Relaxed structures: Pm-3m BaSnO3(100) on P-4m2 InGaSb2(001) [zincblende (100)]

5 cells of BaSnO3(100) on 4 of InGaSb2(001), with [02-1] along [010]; the film is strained by −3.6% and −3.6% in the plane and +2.7% along its normal. The learned potential PET-MAD placed the film on the substrate, for up to three pairs of terminations. DFT then relaxed up to 6 Å on each side of the interface, with the rest of the substrate held and the rest of the film rigid, and the same atoms of each slab alone.

The strained slab of Pm-3m BaSnO3(100) alone (25 Ba, 75 O and 25 Sn atoms), relaxed in r2SCAN+rVV10:
125
Lattice="0 8.8893 0 -8.8893 0 0 0 0 33.6" pbc="T T F"
O -0.013 0.006 7.305
O -2.679 0.895 7.304
O -5.346 1.784 7.305
O -8.013 2.673 7.304
O -1.79 3.562 7.305
O -4.457 4.451 7.304
O -7.124 5.34 7.305
O -0.901 6.229 7.304
O -3.568 7.118 7.305
O -6.235 8.007 7.304
Sn -4.457 0.006 7.36
Sn -0.901 1.784 7.36
Sn -6.235 3.562 7.36
Sn -2.679 5.34 7.36
Sn -8.013 7.118 7.36
O -4.457 0.007 9.419
Ba -7.123 0.896 9.377
O -0.901 1.785 9.419
Ba -3.568 2.674 9.377
O -6.235 3.563 9.419
Ba -0.012 4.452 9.377
O -2.679 5.34 9.419
Ba -5.346 6.229 9.377
O -8.013 7.118 9.419
Ba -1.79 8.007 9.377
Sn -4.457 0.008 11.532
O -0.012 0.008 11.522
O -2.679 0.896 11.521
O -5.346 1.785 11.522
Sn -0.901 1.785 11.532
O -8.013 2.674 11.521
Sn -6.235 3.563 11.532
O -1.79 3.563 11.522
O -4.457 4.452 11.521
O -7.124 5.341 11.522
Sn -2.679 5.341 11.532
O -0.901 6.23 11.521
Sn -8.013 7.119 11.532
O -3.568 7.119 11.522
O -6.235 8.008 11.521
O -4.457 0.008 13.635
Ba -7.124 0.897 13.635
O -0.901 1.786 13.635
Ba -3.568 2.675 13.635
O -6.235 3.564 13.635
Ba -0.012 4.453 13.635
O -2.679 5.342 13.635
Ba -5.346 6.231 13.635
O -8.013 7.12 13.635
Ba -1.79 8.008 13.635
Sn -4.457 0.008 15.751
O -0.012 0.008 15.751
O -2.679 0.897 15.751
O -5.346 1.786 15.751
Sn -0.901 1.786 15.751
O -8.013 2.675 15.751
Sn -6.235 3.564 15.751
O -1.79 3.564 15.751
O -4.457 4.453 15.751
O -7.124 5.342 15.751
Sn -2.679 5.342 15.751
O -0.901 6.231 15.751
Sn -8.013 7.12 15.751
O -3.568 7.12 15.751
O -6.235 8.008 15.751
O -4.457 0.008 17.868
Ba -7.124 0.897 17.868
O -0.901 1.786 17.868
Ba -3.568 2.675 17.868
O -6.235 3.564 17.868
Ba -0.012 4.453 17.868
O -2.679 5.342 17.868
Ba -5.346 6.231 17.868
O -8.013 7.12 17.868
Ba -1.79 8.008 17.868
Sn -4.457 0.008 19.984
O -0.012 0.008 19.984
O -2.679 0.897 19.984
O -5.346 1.786 19.984
Sn -0.901 1.786 19.984
O -8.013 2.675 19.984
Sn -6.235 3.564 19.984
O -1.79 3.564 19.984
O -4.457 4.453 19.984
O -7.124 5.342 19.984
Sn -2.679 5.342 19.984
O -0.901 6.231 19.984
Sn -8.013 7.12 19.984
O -3.568 7.12 19.984
O -6.235 8.008 19.984
O -4.458 0.008 22.095
Ba -7.125 0.894 22.075
O -0.903 1.785 22.095
Ba -3.569 2.672 22.075
O -6.236 3.563 22.095
Ba -0.013 4.45 22.075
O -2.68 5.341 22.095
Ba -5.347 6.228 22.075
O -8.014 7.119 22.095
Ba -1.791 8.006 22.075
Sn -4.457 0.006 24.218
O -0.012 0.006 24.2
O -2.68 0.895 24.201
O -5.346 1.784 24.2
Sn -0.901 1.784 24.218
O -8.013 2.673 24.201
Sn -6.235 3.561 24.218
O -1.79 3.561 24.2
O -4.457 4.451 24.201
O -7.124 5.339 24.2
Sn -2.679 5.339 24.218
O -0.902 6.229 24.201
Sn -8.013 7.117 24.218
O -3.568 7.117 24.2
O -6.235 8.007 24.201
Ba -7.122 0.894 26.23
Ba -3.567 2.672 26.23
Ba -0.011 4.45 26.23
Ba -5.344 6.228 26.23
Ba -1.789 8.006 26.23
O -4.459 0.004 26.301
O -0.903 1.782 26.301
O -6.237 3.56 26.301
O -2.681 5.338 26.301
O -8.015 7.116 26.301

The interface (25 Ba, 16 Ga, 16 In, 75 O, 32 Sb and 25 Sn atoms), relaxed in r2SCAN+rVV10:
189
Lattice="0 8.8893 0 -8.8893 0 0 0 0 57.6" pbc="T T F"
In -0.002 0.01 6.578
In -4.447 4.455 6.578
Sb -4.446 1.781 6.728
Sb -0.004 2.684 6.729
Sb -0.002 6.226 6.728
Sb -4.448 7.129 6.729
Ga -6.671 2.226 8.273
Ga -2.228 2.229 8.274
Ga -6.673 6.673 8.274
Ga -2.226 6.671 8.273
Sb -6.689 0.006 9.801
Sb -2.2 0.004 9.8
Sb -6.644 4.449 9.8
Sb -2.244 4.451 9.801
In -4.445 0 11.499
In 0 0 11.499
In -4.445 4.445 11.499
In 0 4.445 11.499
Sb -4.445 2.222 13.206
Sb 0 2.222 13.206
Sb -4.445 6.667 13.206
Sb 0 6.667 13.206
Ga -6.667 2.222 14.693
Ga -2.222 2.222 14.693
Ga -6.667 6.667 14.693
Ga -2.222 6.667 14.693
Sb -6.667 0 16.18
Sb -2.222 0 16.18
Sb -6.667 4.445 16.18
Sb -2.222 4.445 16.18
In -4.445 0 17.887
In 0 0 17.887
In -4.445 4.445 17.887
In 0 4.445 17.887
Sb -4.445 2.222 19.595
Sb 0 2.222 19.595
Sb -4.445 6.667 19.595
Sb 0 6.667 19.595
Ga -6.667 2.222 21.081
Ga -2.222 2.222 21.081
Ga -6.667 6.667 21.081
Ga -2.222 6.667 21.081
Sb -6.667 0 22.568
Sb -2.222 0 22.568
Sb -6.667 4.445 22.568
Sb -2.222 4.445 22.568
In -4.445 0 24.275
In 0 0 24.275
In -4.445 4.445 24.275
In 0 4.445 24.275
Sb -4.471 2.203 25.982
Sb -0.054 2.246 26.007
Sb -8.879 6.637 25.985
Sb -4.559 6.694 25.974
Ga -2.285 6.733 27.366
Ga -6.696 2.191 27.469
Ga -2.3 2.216 27.564
Ga -6.729 6.646 27.633
Sb -1.304 8.839 28.807
Sb -3.153 4.622 28.915
Sb -6.22 0.03 28.986
Sb -6.764 4.331 29.06
In -0.608 4.565 29.828
In -3.596 8.388 30.184
O -0.51 3.061 31.502
O -3.965 1.111 31.674
O -8.729 5.618 31.659
O -2.4 6.814 31.661
O -4.902 7.466 31.704
Sn -5.991 0.356 31.863
Sn -2.243 2.139 32.034
Sn -7.517 3.918 31.964
Sn -4.043 5.627 31.956
Sn -0.533 7.498 31.997
O -3.132 3.885 32.242
O -1.326 0.415 32.261
O -6.719 2.143 32.267
O -5.826 4.871 32.348
O -7.639 8.235 32.307
O -5.731 0.314 34.046
Ba -8.479 1.224 34.129
O -2.259 2.144 34.111
Ba -4.943 3.003 34.108
O -7.774 3.948 34.054
Ba -1.409 4.793 34.132
O -3.965 5.814 34.077
Ba -6.707 6.589 34.125
O -0.588 7.315 34.091
Ba -3.182 8.369 34.077
O -5.82 4.762 36.143
Sn -5.831 0.35 36.185
O -1.4 0.343 36.193
O -4.053 1.232 36.217
O -6.723 2.133 36.179
Sn -2.279 2.127 36.218
O -0.508 3.028 36.231
Sn -7.62 3.911 36.196
O -3.166 3.91 36.201
O -8.469 5.701 36.246
Sn -4.055 5.69 36.197
O -4.981 7.446 36.239
Sn -0.511 7.455 36.204
O -7.634 8.383 36.165
O -2.281 6.566 36.267
O -5.839 0.351 38.312
Ba -8.506 1.24 38.312
O -2.283 2.128 38.312
Ba -4.95 3.017 38.312
O -7.617 3.906 38.312
Ba -1.394 4.795 38.312
O -4.061 5.684 38.312
Ba -6.728 6.573 38.312
O -0.505 7.462 38.312
Ba -3.172 8.351 38.312
Sn -5.839 0.351 40.429
O -1.394 0.351 40.429
O -4.061 1.24 40.429
O -6.728 2.128 40.429
Sn -2.283 2.128 40.429
O -0.505 3.017 40.429
Sn -7.617 3.906 40.429
O -3.172 3.906 40.429
O -5.839 4.795 40.429
O -8.506 5.684 40.429
Sn -4.061 5.684 40.429
O -2.283 6.573 40.429
O -4.95 7.462 40.429
Sn -0.505 7.462 40.429
O -7.617 8.351 40.429
O -5.839 0.351 42.545
Ba -8.506 1.24 42.545
O -2.283 2.128 42.545
Ba -4.95 3.017 42.545
O -7.617 3.906 42.545
Ba -1.394 4.795 42.545
O -4.061 5.684 42.545
Ba -6.728 6.573 42.545
O -0.505 7.462 42.545
Ba -3.172 8.351 42.545
Sn -5.839 0.351 44.662
O -1.394 0.351 44.662
O -4.061 1.24 44.662
O -6.728 2.128 44.662
Sn -2.283 2.128 44.662
O -0.505 3.017 44.662
Sn -7.617 3.906 44.662
O -3.172 3.906 44.662
O -5.839 4.795 44.662
O -8.506 5.684 44.662
Sn -4.061 5.684 44.662
O -2.283 6.573 44.662
O -4.95 7.462 44.662
Sn -0.505 7.462 44.662
O -7.617 8.351 44.662
O -5.84 0.35 46.773
Ba -8.506 1.237 46.753
O -2.284 2.128 46.773
Ba -4.951 3.015 46.753
O -7.618 3.906 46.773
Ba -1.395 4.793 46.753
O -4.062 5.684 46.773
Ba -6.729 6.57 46.753
O -0.507 7.462 46.773
Ba -3.173 8.348 46.753
Sn -5.839 0.348 48.895
O -1.394 0.348 48.878
O -4.062 1.238 48.879
O -6.728 2.126 48.878
Sn -2.283 2.126 48.895
O -0.506 3.016 48.879
Sn -7.617 3.904 48.895
O -3.172 3.904 48.878
O -5.839 4.794 48.879
O -8.506 5.682 48.878
Sn -4.061 5.682 48.895
O -2.284 6.572 48.879
O -4.95 7.46 48.878
Sn -0.505 7.46 48.895
O -7.617 8.349 48.879
Ba -8.504 1.237 50.908
Ba -4.948 3.015 50.908
Ba -1.393 4.793 50.908
Ba -6.726 6.571 50.908
Ba -3.171 8.348 50.908
O -5.841 0.347 50.979
O -2.285 2.125 50.979
O -7.619 3.902 50.979
O -4.063 5.68 50.979
O -0.507 7.458 50.979

The interface (25 Ba, 16 Ga, 16 In, 75 O, 32 Sb and 25 Sn atoms), relaxed in r2SCAN+rVV10:
189
Lattice="0 8.8893 0 -8.8893 0 0 0 0 60.48" pbc="T T F"
Ga -6.665 2.224 7.647
Ga -2.22 6.669 7.647
Sb -2.221 0.282 7.659
Sb -2.216 4.168 7.655
Sb -6.666 4.727 7.659
Sb -6.661 8.612 7.655
In -8.887 0.003 9.441
In -4.445 0.004 9.444
In -4.442 4.448 9.441
In 0 4.449 9.444
Sb -8.884 2.225 11.175
Sb -4.45 2.226 11.176
Sb -4.439 6.67 11.175
Sb -0.005 6.671 11.176
Ga -6.667 2.222 12.643
Ga -2.222 2.222 12.643
Ga -6.667 6.667 12.643
Ga -2.222 6.667 12.643
Sb -6.667 0 14.13
Sb -2.222 0 14.13
Sb -6.667 4.445 14.13
Sb -2.222 4.445 14.13
In -4.445 0 15.837
In 0 0 15.837
In -4.445 4.445 15.837
In 0 4.445 15.837
Sb -4.445 2.222 17.545
Sb 0 2.222 17.545
Sb -4.445 6.667 17.545
Sb 0 6.667 17.545
Ga -6.667 2.222 19.031
Ga -2.222 2.222 19.031
Ga -6.667 6.667 19.031
Ga -2.222 6.667 19.031
Sb -6.667 0 20.518
Sb -2.222 0 20.518
Sb -6.667 4.445 20.518
Sb -2.222 4.445 20.518
In -4.445 0 22.226
In 0 0 22.226
In -4.445 4.445 22.226
In 0 4.445 22.226
Sb -4.445 2.222 23.933
Sb 0 2.222 23.933
Sb -4.445 6.667 23.933
Sb 0 6.667 23.933
Ga -6.667 2.222 25.42
Ga -2.222 2.222 25.42
Ga -6.667 6.667 25.42
Ga -2.222 6.667 25.42
Sb -2.2 0.004 26.921
Sb -2.244 4.44 26.92
Sb -6.665 4.452 26.889
Sb -6.667 8.881 26.889
In -8.872 4.464 28.598
In -4.487 4.567 28.642
In -8.845 8.763 28.64
In -4.461 8.864 28.601
Ga -2.223 2.222 30.144
Sb -8.596 2.193 30.373
Sb -4.739 2.246 30.375
Sb -0.26 6.597 30.416
Sb -4.181 6.731 30.421
Ga -6.666 6.652 31.389
O -6.665 6.639 33.222
Ba -5.718 0.48 33.795
Ba -2.216 2.195 33.84
Ba -7.605 3.911 33.794
Ba -3.932 5.718 33.816
Ba -0.504 7.562 33.819
O -8.451 1.33 33.875
O -4.872 3.06 33.876
O -1.365 4.819 33.872
O -3.071 8.461 33.873
O -5.813 4.888 35.798
O -8.415 5.785 35.79
O -4.909 7.494 35.788
O -7.51 8.392 35.799
Sn -8.434 1.296 35.907
Sn -4.89 3.094 35.908
Sn -1.322 4.862 35.906
Sn -3.113 8.418 35.907
O -1.322 0.413 36.017
O -4.015 1.297 36.003
O -6.662 2.195 35.988
O -0.42 3.093 36.002
O -3.113 3.977 36.017
Sn -6.662 6.64 36.04
O -2.218 6.64 35.981
O -8.414 1.271 38.05
Ba -2.217 2.195 38.028
O -4.91 3.12 38.05
O -1.292 4.887 38.048
O -3.143 8.392 38.048
Ba -5.759 0.453 38.051
Ba -7.565 3.937 38.051
Ba -3.96 5.736 38.052
O -6.662 6.64 38.064
Ba -0.475 7.543 38.053
O -1.328 0.417 40.159
Sn -8.44 1.306 40.159
O -3.995 1.306 40.159
O -6.662 2.195 40.159
Sn -4.884 3.084 40.159
O -0.439 3.084 40.159
O -3.106 3.973 40.159
O -5.773 4.862 40.159
Sn -1.328 4.862 40.159
O -8.44 5.751 40.159
Sn -6.662 6.64 40.159
O -2.217 6.64 40.159
O -4.884 7.529 40.159
O -7.551 8.418 40.159
Sn -3.106 8.418 40.159
Ba -5.773 0.417 42.275
O -8.44 1.306 42.275
Ba -2.217 2.195 42.275
O -4.884 3.084 42.275
Ba -7.551 3.973 42.275
O -1.328 4.862 42.275
Ba -3.995 5.751 42.275
O -6.662 6.64 42.275
Ba -0.439 7.529 42.275
O -3.106 8.418 42.275
O -1.328 0.417 44.392
Sn -8.44 1.306 44.392
O -3.995 1.306 44.392
O -6.662 2.195 44.392
Sn -4.884 3.084 44.392
O -0.439 3.084 44.392
O -3.106 3.973 44.392
O -5.773 4.862 44.392
Sn -1.328 4.862 44.392
O -8.44 5.751 44.392
Sn -6.662 6.64 44.392
O -2.217 6.64 44.392
O -4.884 7.529 44.392
O -7.551 8.418 44.392
Sn -3.106 8.418 44.392
Ba -5.773 0.417 46.508
O -8.44 1.306 46.508
Ba -2.217 2.195 46.508
O -4.884 3.084 46.508
Ba -7.551 3.973 46.508
O -1.328 4.862 46.508
Ba -3.995 5.751 46.508
O -6.662 6.64 46.508
Ba -0.439 7.529 46.508
O -3.106 8.418 46.508
O -1.328 0.417 48.619
Sn -8.439 1.305 48.612
O -3.994 1.305 48.617
O -6.662 2.195 48.619
Sn -4.884 3.083 48.612
O -0.439 3.083 48.617
O -3.106 3.973 48.619
O -5.772 4.861 48.617
Sn -1.328 4.861 48.612
O -8.44 5.751 48.619
Sn -6.662 6.638 48.612
O -2.217 6.638 48.617
O -4.884 7.528 48.619
O -7.55 8.416 48.617
Sn -3.106 8.416 48.612
O -8.441 1.304 50.722
O -4.885 3.082 50.722
O -1.329 4.859 50.722
O -6.663 6.637 50.722
O -3.107 8.415 50.722
Ba -5.773 0.414 50.773
Ba -2.217 2.192 50.773
Ba -7.551 3.97 50.773
Ba -3.995 5.748 50.773
Ba -0.439 7.525 50.773
O -1.327 0.413 52.845
Sn -8.44 1.303 52.789
O -3.997 1.302 52.843
O -6.661 2.191 52.845
Sn -4.884 3.081 52.789
O -0.441 3.08 52.843
O -3.105 3.969 52.845
O -5.774 4.858 52.843
Sn -1.328 4.859 52.789
O -8.439 5.747 52.845
Sn -6.662 6.636 52.789
O -2.219 6.636 52.843
O -4.883 7.524 52.845
O -7.552 8.413 52.843
Sn -3.106 8.414 52.789

The strained slab of Pm-3m BaSnO3(100) alone (25 Ba, 75 O and 25 Sn atoms), relaxed in r2SCAN+rVV10:
125
Lattice="0 8.8893 0 -8.8893 0 0 0 0 33.6" pbc="T T F"
O -8.44 1.305 7.301
O -4.884 3.083 7.301
O -1.328 4.861 7.301
O -6.662 6.639 7.301
O -3.106 8.417 7.301
Ba -5.772 0.416 7.377
Ba -2.216 2.194 7.377
Ba -7.55 3.972 7.377
Ba -3.994 5.75 7.377
Ba -0.438 7.528 7.377
O -1.328 0.417 9.403
Sn -8.439 1.306 9.38
O -3.994 1.305 9.403
O -6.661 2.195 9.403
Sn -4.883 3.083 9.38
O -0.439 3.083 9.403
O -3.106 3.972 9.403
O -5.772 4.861 9.403
Sn -1.328 4.861 9.38
O -8.439 5.75 9.403
Sn -6.661 6.639 9.38
O -2.217 6.639 9.403
O -4.883 7.528 9.403
O -7.55 8.417 9.403
Sn -3.106 8.417 9.38
Ba -5.772 0.417 11.518
O -8.439 1.306 11.507
Ba -2.216 2.195 11.518
O -4.883 3.084 11.507
Ba -7.55 3.973 11.518
O -1.328 4.862 11.507
Ba -3.994 5.75 11.518
O -6.661 6.64 11.507
Ba -0.439 7.528 11.518
O -3.106 8.418 11.507
O -1.327 0.418 13.616
Sn -8.439 1.307 13.616
O -3.994 1.307 13.616
O -6.661 2.196 13.616
Sn -4.883 3.084 13.616
O -0.439 3.084 13.616
O -3.105 3.973 13.616
O -5.772 4.862 13.616
Sn -1.327 4.862 13.616
O -8.439 5.751 13.616
Sn -6.661 6.64 13.616
O -2.216 6.64 13.616
O -4.883 7.529 13.616
O -7.55 8.418 13.616
Sn -3.105 8.418 13.616
Ba -5.772 0.418 15.732
O -8.439 1.307 15.732
Ba -2.216 2.196 15.732
O -4.883 3.084 15.732
Ba -7.55 3.973 15.732
O -1.327 4.862 15.732
Ba -3.994 5.751 15.732
O -6.661 6.64 15.732
Ba -0.439 7.529 15.732
O -3.105 8.418 15.732
O -1.327 0.418 17.849
Sn -8.439 1.307 17.849
O -3.994 1.307 17.849
O -6.661 2.196 17.849
Sn -4.883 3.084 17.849
O -0.439 3.084 17.849
O -3.105 3.973 17.849
O -5.772 4.862 17.849
Sn -1.327 4.862 17.849
O -8.439 5.751 17.849
Sn -6.661 6.64 17.849
O -2.216 6.64 17.849
O -4.883 7.529 17.849
O -7.55 8.418 17.849
Sn -3.105 8.418 17.849
Ba -5.772 0.418 19.965
O -8.439 1.307 19.965
Ba -2.216 2.196 19.965
O -4.883 3.084 19.965
Ba -7.55 3.973 19.965
O -1.327 4.862 19.965
Ba -3.994 5.751 19.965
O -6.661 6.64 19.965
Ba -0.439 7.529 19.965
O -3.105 8.418 19.965
O -1.327 0.417 22.076
Sn -8.438 1.305 22.069
O -3.994 1.306 22.074
O -6.661 2.195 22.076
Sn -4.883 3.083 22.069
O -0.438 3.083 22.074
O -3.105 3.973 22.076
O -5.772 4.861 22.074
Sn -1.327 4.861 22.069
O -8.439 5.751 22.076
Sn -6.661 6.639 22.069
O -2.216 6.639 22.074
O -4.883 7.529 22.076
O -7.549 8.417 22.074
Sn -3.105 8.417 22.069
Ba -5.772 0.414 24.23
O -8.44 1.304 24.179
Ba -2.216 2.192 24.23
O -4.884 3.082 24.179
Ba -7.55 3.97 24.23
O -1.329 4.86 24.179
Ba -3.994 5.748 24.23
O -6.662 6.638 24.179
Ba -0.439 7.526 24.23
O -3.106 8.416 24.179
Sn -8.439 1.304 26.246
Sn -4.883 3.081 26.246
Sn -1.327 4.859 26.246
Sn -6.661 6.637 26.246
Sn -3.105 8.415 26.246
O -1.327 0.413 26.302
O -3.996 1.302 26.3
O -6.66 2.191 26.302
O -0.44 3.08 26.3
O -3.104 3.969 26.302
O -5.774 4.858 26.3
O -8.438 5.747 26.302
O -2.218 6.636 26.3
O -4.882 7.525 26.302
O -7.551 8.414 26.3
